Relaxed surfaces of Ge3Ca2O8 (R-3c)

Miller indices refer to the conventional cell with roughly a = 17.3 Å, c = 10.6 Å. A slab's termination, or an adsorbate's site, needn't be the most stable one. Unless it was free, the lattice is the bulk crystal's, which may come from another functional.

A (11-20) slab (24 Ca, 36 Ge and 96 O atoms), relaxed in r2SCAN with the first 76 atoms held:
156
Lattice="10.3286 0 0 3.4429 10.1278 0 0 0 31.852" pbc="T T F"
O 1.887 1.874 11.861
O 6.72 8.254 11.861
O 7.051 2.142 12.016
O 11.884 7.986 12.016
Ge 6.082 0.613 12.119
Ca 6.025 4.435 12.13
Ca 2.582 5.693 12.13
Ge 12.853 9.515 12.119
O 3.898 3.631 12.581
O 4.71 6.497 12.581
O 9.557 2.768 12.675
O 9.379 7.36 12.675
Ge 0.918 2.549 13.237
Ca 9.468 5.064 13.219
Ge 7.689 7.578 13.237
Ca 2.582 0 13.43
O 6.378 0.017 13.657
O 11.595 4.272 13.69
O 7.34 5.856 13.69
O 12.557 10.11 13.657
Ge 4.246 3.163 14.299
Ge 4.361 6.965 14.299
Ca 7.746 1.721 14.423
O 5.936 3.759 14.39
O 2.671 6.369 14.39
Ca 11.189 8.407 14.423
O 1.214 1.515 14.522
O 7.393 8.613 14.522
O 3.95 1.532 14.552
O 4.657 8.596 14.552
O 8.441 4.016 15.262
O 10.494 6.112 15.262
Ge 1.721 5.064 15.416
Ge 6.886 5.064 15.416
O 3.277 4.016 15.571
O 5.33 6.112 15.571
O 6.378 1.515 16.311
O 9.115 1.532 16.281
O 9.821 8.596 16.281
O 12.557 8.613 16.311
Ca 2.582 1.721 16.41
O 11.1 3.759 16.443
O 7.836 6.369 16.443
Ca 6.025 8.407 16.41
Ge 9.411 3.163 16.534
Ge 9.525 6.965 16.534
O 6.431 4.272 17.143
O 2.176 5.856 17.143
O 1.214 0.017 17.176
O 7.393 10.11 17.176
Ca 7.746 0 17.403
Ge 6.082 2.549 17.596
Ca 4.304 5.064 17.614
Ge 12.853 7.578 17.596
O 4.393 2.768 18.158
O 4.214 7.36 18.158
O 9.062 3.631 18.252
O 9.874 6.497 18.252
Ge 0.918 0.613 18.714
Ca 11.189 4.435 18.703
Ca 7.746 5.693 18.703
Ge 7.689 9.515 18.714
O 1.887 2.142 18.817
O 6.72 7.986 18.817
O 7.051 1.874 18.972
O 11.884 8.254 18.972
O 9.557 0.99 19.185
O 9.379 9.137 19.185
O 2.988 4.424 19.625
O 5.619 5.704 19.625
Ge 3.443 2.532 19.802
Ge 8.607 2.532 19.802
Ge 5.164 7.596 19.802
Ge 10.329 7.596 19.802
O 3.898 0.64 19.979
O 4.71 9.488 19.979
O 3.256 3.275 6.993
O 5.351 6.853 6.993
O 6.15 3.636 7.601
O 2.457 6.492 7.601
O 0.67 1.803 7.697
O 7.937 8.324 7.697
Ca 4.304 5.064 7.84
Ge 2.244 2.376 7.925
Ca 9.06 3.343 7.86
Ca 9.875 6.785 7.86
Ge 6.363 7.752 7.925
O 10.783 4.759 8.33
O 8.153 5.368 8.33
O 5.707 0.831 8.553
O 13.229 9.297 8.553
Ge 5.957 2.512 8.844
Ge 2.65 7.615 8.844
Ca 7.746 0 9.079
O 2.877 1.555 9.402
O 7.734 2.334 9.434
O 11.202 7.793 9.434
O 5.73 8.573 9.402
Ca 0.795 0.515 9.741
Ca 7.813 9.613 9.741
Ge 11.104 4.404 9.974
Ge 7.832 5.724 9.974
O 10.136 2.917 10.105
O 8.799 7.211 10.105
O 4.952 3.241 10.165
O 3.655 6.887 10.165
O 2.467 4.059 10.345
O 6.14 6.069 10.345
O 9.065 0.652 10.894
O 9.871 9.476 10.894
Ge 3.439 2.546 11.016
Ge 5.168 7.582 11.016
Ge 8.619 2.512 11.073
Ge 10.317 7.615 11.073
O 8.161 4.446 11.184
O 10.775 5.682 11.184
O 4.397 0.997 11.599
O 4.211 9.131 11.599
O 7.602 4.039 20.386
O 11.334 6.089 20.386
O 10.177 3.232 20.563
O 8.758 6.896 20.563
Ca 6.091 0.705 20.781
O 4.968 2.932 20.815
O 3.64 7.196 20.815
Ca 12.845 9.423 20.781
Ge 5.975 4.445 20.912
Ge 2.633 5.683 20.912
O 8.214 1.503 21.373
O 10.721 8.625 21.373
O 2.507 2.338 21.454
O 6.1 7.79 21.454
Ge 11.1 2.6 21.921
Ge 7.835 7.528 21.921
Ca 2.582 0 22.086
O 0.399 0.826 22.156
O 8.209 9.302 22.156
O 5.618 4.957 22.493
O 2.989 5.171 22.493
O 6.24 1.419 23.034
O 12.696 8.709 23.034
Ge 7.951 1.979 23.122
Ca 4.058 3.226 23.055
Ca 4.549 6.902 23.055
Ge 10.985 8.149 23.122
O 10.991 3.381 23.397
O 7.944 6.747 23.397
O 7.888 3.562 23.616
O 11.048 6.566 23.616
Ge 5.283 0.051 23.67
Ca 9.468 5.064 23.703
Ge 13.652 10.077 23.67
O 3.853 0.925 23.994
O 4.754 9.203 23.994
O 8.943 0.995 24.267
O 9.992 9.132 24.267

A (11-20) slab (24 Ca, 36 Ge and 96 O atoms), relaxed in r2SCAN:
156
Lattice="10.3286 0 0 3.4429 10.1278 0 0 0 32.5619" pbc="T T F"
O 7.83 1.13 7.605
O 3.16 2.997 7.625
Ge 6.332 0.386 7.802
Ca 4.159 4.921 8.006
O 9.634 8.849 7.98
O 6.452 9.571 8.205
O 6.116 3.856 8.456
O 2.2 6.302 8.46
O 4.688 7.045 8.524
O 0.602 1.465 8.643
Ca 9.144 2.978 8.619
Ge 2.032 2.432 8.737
Ca 10.297 6.717 8.686
Ge 5.179 8.669 8.829
O 5.466 1.128 9.137
O 11.332 4.047 9.09
O 8.717 5.123 9.323
O 3.382 9.074 9.318
Ge 2.944 7.326 9.625
Ge 6.019 2.771 9.743
Ca 11.657 10.058 9.874
O 2.83 1.765 10.268
O 7.67 2.262 10.31
O 11.496 7.851 10.297
Ca 7.761 9.56 10.3
O 5.692 8.721 10.577
Ge 11.174 4.256 10.828
Ge 7.997 5.727 10.782
O 8.883 7.311 10.758
Ca 0.961 0.639 10.933
O 10.116 2.847 11.012
O 5.016 3.275 11.079
O 3.709 6.818 11.147
O 6.328 6.085 11.22
O 2.478 4.077 11.429
O 9.926 9.549 11.545
O 9.125 0.621 11.817
O 10.764 5.677 11.802
Ge 10.375 7.692 11.823
Ge 3.454 2.563 11.876
Ge 5.256 7.546 11.935
Ge 8.605 2.518 12.001
O 8.202 4.423 12.049
O 4.381 0.956 12.285
O 4.227 9.084 12.623
O 1.915 1.844 12.779
O 6.759 8.215 12.806
Ge 6.042 0.601 12.853
O 7.029 2.141 12.888
Ca 6.045 4.47 12.942
O 11.868 7.973 12.912
Ca 2.598 5.728 12.952
Ge 12.898 9.469 13.078
O 3.959 3.591 13.443
O 9.407 7.294 13.436
O 4.777 6.432 13.456
O 9.549 2.737 13.618
Ge 0.94 2.51 14.14
Ca 9.494 5.034 14.091
Ge 7.749 7.549 14.122
Ca 6.079 10.071 14.292
O 9.769 10.079 14.373
O 11.618 4.241 14.54
O 7.4 5.823 14.579
O 12.515 10.078 14.591
Ge 4.285 3.131 15.155
O 2.71 6.329 15.229
Ge 4.4 6.919 15.162
Ca 7.696 1.677 15.294
O 5.973 3.734 15.256
Ca 11.165 8.37 15.281
O 1.208 1.447 15.408
O 3.955 1.502 15.394
O 4.694 8.552 15.417
O 7.461 8.552 15.437
O 8.472 3.98 16.14
O 10.526 6.081 16.11
Ge 1.762 5.034 16.274
Ge 6.926 5.034 16.288
O 3.307 3.98 16.422
O 5.362 6.081 16.452
O 9.859 8.552 17.145
O 12.625 8.552 17.125
O 6.372 1.447 17.154
O 9.119 1.502 17.168
Ca 2.532 1.677 17.268
O 11.138 3.734 17.306
O 7.874 6.329 17.333
Ca 6.001 8.37 17.281
Ge 9.449 3.131 17.407
Ge 9.565 6.919 17.4
O 6.453 4.241 18.022
O 2.235 5.823 17.983
O 7.351 10.078 17.971
O 4.605 10.079 18.189
Ca 11.243 10.071 18.27
Ge 6.104 2.51 18.422
Ge 2.585 7.549 18.44
Ca 4.33 5.034 18.471
O 4.385 2.737 18.944
O 9.123 3.591 19.119
O 9.941 6.432 19.106
O 4.243 7.294 19.126
Ge 7.734 9.469 19.484
Ca 11.21 4.47 19.62
Ca 7.763 5.728 19.609
O 6.704 7.973 19.65
Ge 0.878 0.601 19.709
O 1.865 2.141 19.674
O 7.079 1.844 19.783
O 11.923 8.215 19.756
O 9.391 9.084 19.939
O 9.545 0.956 20.277
O 3.037 4.423 20.513
Ge 3.44 2.518 20.561
Ge 10.421 7.546 20.627
O 3.961 0.621 20.745
Ge 8.619 2.563 20.686
Ge 5.21 7.692 20.739
O 5.599 5.677 20.76
O 4.762 9.549 21.017
O 7.643 4.077 21.133
O 11.492 6.085 21.342
O 8.873 6.818 21.415
O 10.18 3.275 21.483
Ca 6.125 0.639 21.629
O 4.952 2.847 21.55
Ge 6.01 4.256 21.734
Ge 2.833 5.727 21.78
O 3.719 7.311 21.804
O 10.856 8.721 21.985
O 7.994 1.765 22.294
O 2.506 2.262 22.251
O 6.332 7.851 22.265
Ca 12.925 9.56 22.262
Ca 6.493 10.058 22.688
Ge 11.184 2.771 22.819
Ge 8.108 7.326 22.937
O 3.553 5.123 23.239
O 8.546 9.074 23.244
O 10.63 1.128 23.425
O 6.168 4.047 23.472
Ge 10.343 8.669 23.733
Ge 7.196 2.432 23.825
O 5.767 1.465 23.918
Ca 3.98 2.978 23.943
Ca 5.133 6.717 23.876
O 9.852 7.045 24.038
O 11.28 3.856 24.106
O 7.364 6.302 24.102
O 11.616 9.571 24.357
Ca 9.323 4.921 24.556
O 4.47 8.849 24.582
Ge 1.168 0.386 24.76
O 8.325 2.997 24.937
O 2.666 1.13 24.957

A (02-21) slab (24 Ca, 36 Ge and 96 O atoms), relaxed in r2SCAN with the first 66 atoms held:
156
Lattice="12.2469 0 0 -0.3163 12.2428 0 0 0 27.2585" pbc="T T F"
O 0.954 3.499 11.394
O 7.286 2.604 11.492
O 4.566 8.748 11.483
O 3.572 4.947 11.598
O 10.678 9.486 11.611
O 9.572 1.184 11.727
O 2.193 7.345 11.708
O 8.215 10.905 11.731
Ca 0.029 1.453 11.956
Ge 12.019 4.491 12.05
Ge 6.035 1.468 12.149
Ge 9.027 2.98 12.099
Ge 5.798 7.552 12.067
Ca 11.967 7.571 12.103
Ge 2.745 9.101 12.099
Ge 8.869 9.101 12.099
Ca 5.771 10.631 12.096
Ge 11.94 10.65 12.131
Ca 5.778 4.506 12.243
O 8.482 4.775 12.472
O 9.522 7.297 12.468
O 3.298 10.857 12.491
O 2.235 1.012 12.6
O 7.06 8.715 12.588
O 10.768 3.355 12.707
O 0.925 9.454 12.716
O 4.853 2.46 12.805
O 5.139 6.512 13.206
O 6.619 0.254 13.366
O 0.229 5.634 13.355
O 11.22 11.735 13.393
Ca 2.932 5.856 13.629
Ge 8.939 6.049 13.649
Ge 2.578 12.09 13.609
Ca 8.747 12.124 13.629
O 8.627 2.316 13.893
O 3.084 8.564 13.904
O 9.2 9.662 13.865
O 2.334 3.633 14.053
O 6.377 4.024 14.454
O 11.531 7.769 14.543
O 5.318 10.33 14.552
O 0.181 1.656 14.67
O 7.757 6.678 14.658
O 4.157 0.337 14.787
O 10.189 5.362 14.767
O 1.346 11.474 14.79
Ca 4.355 3.046 15.015
Ge 7.399 2.868 15.109
Ge 10.303 8.971 15.127
Ge 1.311 2.948 15.191
Ca 10.479 2.895 15.162
Ge 11.931 5.959 15.159
Ca 1.136 9.023 15.156
Ge 4.215 9.051 15.209
Ge 5.649 12.081 15.159
Ge 11.772 12.081 15.159
Ca 7.259 8.872 15.303
O 10.269 0.444 15.528
O 7.458 11.582 15.531
O 1.425 6.556 15.551
O 11.434 10.262 15.648
O 3.858 5.24 15.66
O 6.296 1.588 15.767
O 0.083 4.149 15.775
O 5.237 7.895 15.864
Ge 4.278 0.791 7.168
Ca 2.758 6.182 7.474
O 9.496 2.815 7.745
O 3.308 4.066 7.736
O 8.436 9.615 7.733
O 5.463 2.062 7.946
O 2.528 8.303 7.917
O 0.329 10.187 8.207
O 4.75 11.67 8.213
O 11.778 4.496 8.536
O 2.894 1.268 8.586
O 7.445 5.429 8.56
O 6.216 7.871 8.642
Ge 4.445 3.283 8.74
O 10.432 6.914 8.685
Ca 7.629 3.095 8.8
Ca 10.511 9.438 8.752
Ge 1.326 9.066 8.95
Ge 10.605 3.099 8.985
Ge 7.517 9.04 8.993
Ca 4.336 9.065 9.026
Ca 1.349 3.229 9.19
Ge 6.023 6.105 9.252
Ge 11.881 6.17 9.253
O 4.186 6.574 9.311
O 7.846 0.594 9.448
O 1.611 5.685 9.387
Ge 6.029 11.978 9.357
O 11.771 2.012 9.62
O 10.058 11.461 9.571
O 3.41 2.106 9.726
O 5.515 4.23 9.704
O 0.293 7.869 9.787
O 6.319 10.263 9.754
O 9.415 3.618 10.334
Ca 8.988 6.069 10.28
O 8.555 8.506 10.34
O 2.457 9.713 10.287
Ge 8.895 12.14 10.518
Ge 2.894 6.106 10.571
Ca 2.44 12.152 10.57
O 5.49 0.302 10.848
O 11.353 5.707 10.947
O 6.568 6.439 10.924
O 0.335 11.698 10.978
O 8.543 3.535 16.349
O 9.256 8.348 16.333
O 3.008 9.726 16.283
O 2.422 2.223 16.368
Ca 8.917 6.099 16.61
Ge 2.668 5.88 16.719
Ge 8.748 12.062 16.737
O 0.381 0.25 16.926
O 11.297 6.326 16.92
O 5.073 11.576 16.939
Ca 2.628 12.087 16.926
O 0.897 8.552 17.449
O 8.376 1.125 17.728
O 10.688 2.464 17.658
O 6.809 9.131 17.697
O 9.47 10.899 17.703
O 2.086 4.581 17.816
O 3.083 7.237 17.756
Ge 8.856 2.844 18.008
Ca 5.34 7.172 17.959
Ge 2.618 9.075 17.971
Ge 2.555 2.886 18.05
Ge 5.635 10.322 18.225
Ge 11.926 1.272 18.27
O 7.32 5.816 18.271
Ge 11.968 7.464 18.281
Ca 11.974 4.484 18.379
Ca 11.894 10.599 18.376
Ca 6.007 1.051 18.461
O 3.865 1.894 18.483
O 1.991 10.615 18.532
O 7.114 3.011 18.637
O 0.945 2.474 18.713
O 4.318 9.188 18.655
O 4.723 4.927 18.776
O 10.918 8.703 18.8
Ca 8.791 9.109 18.828
O 9.514 4.34 18.896
Ge 6.295 4.505 19.131
O 0.293 6.304 19.363
O 6.184 11.382 19.427
O 11.562 0.225 19.513
Ge 8.503 5.632 19.733
O 9.148 7.127 20.008
O 7.205 4.842 20.646
